Relaxed point defects in Ir6B2Sb2Sn3 (P-62m)

Each is one defect in a periodic cell, named by the atoms that it adds and removes. Nearby atoms may have rearranged, and its site needn't be the most stable one. Unless it was free, the lattice is the bulk crystal's, which may come from another functional.

One interstitial H atom (B2HIr6Sb2Sn3), relaxed in r2SCAN with the lattice free:
14
Lattice="0.2983 0.5157 5.737 -3.2026 5.8875 0.3569 -6.7002 -0.1686 -0.356" pbc="T T T"
Sn -2.711 -0.013 -0.105
Sn -8.557 3.363 -0.104
Sn -5.203 2.421 0.433
Ir -0.836 1.377 1.268
Ir -8.29 5.682 1.268
Ir -4.029 4.454 1.943
Sb -3 2.177 2.979
Sb -6.516 4.207 2.979
B -3.116 6.035 3.151
Ir -4.811 0.237 3.694
Ir -7.291 1.669 3.694
H -5.542 1.834 3.679
Ir -3.808 4.836 4.763
B -2.929 6.359 5.979
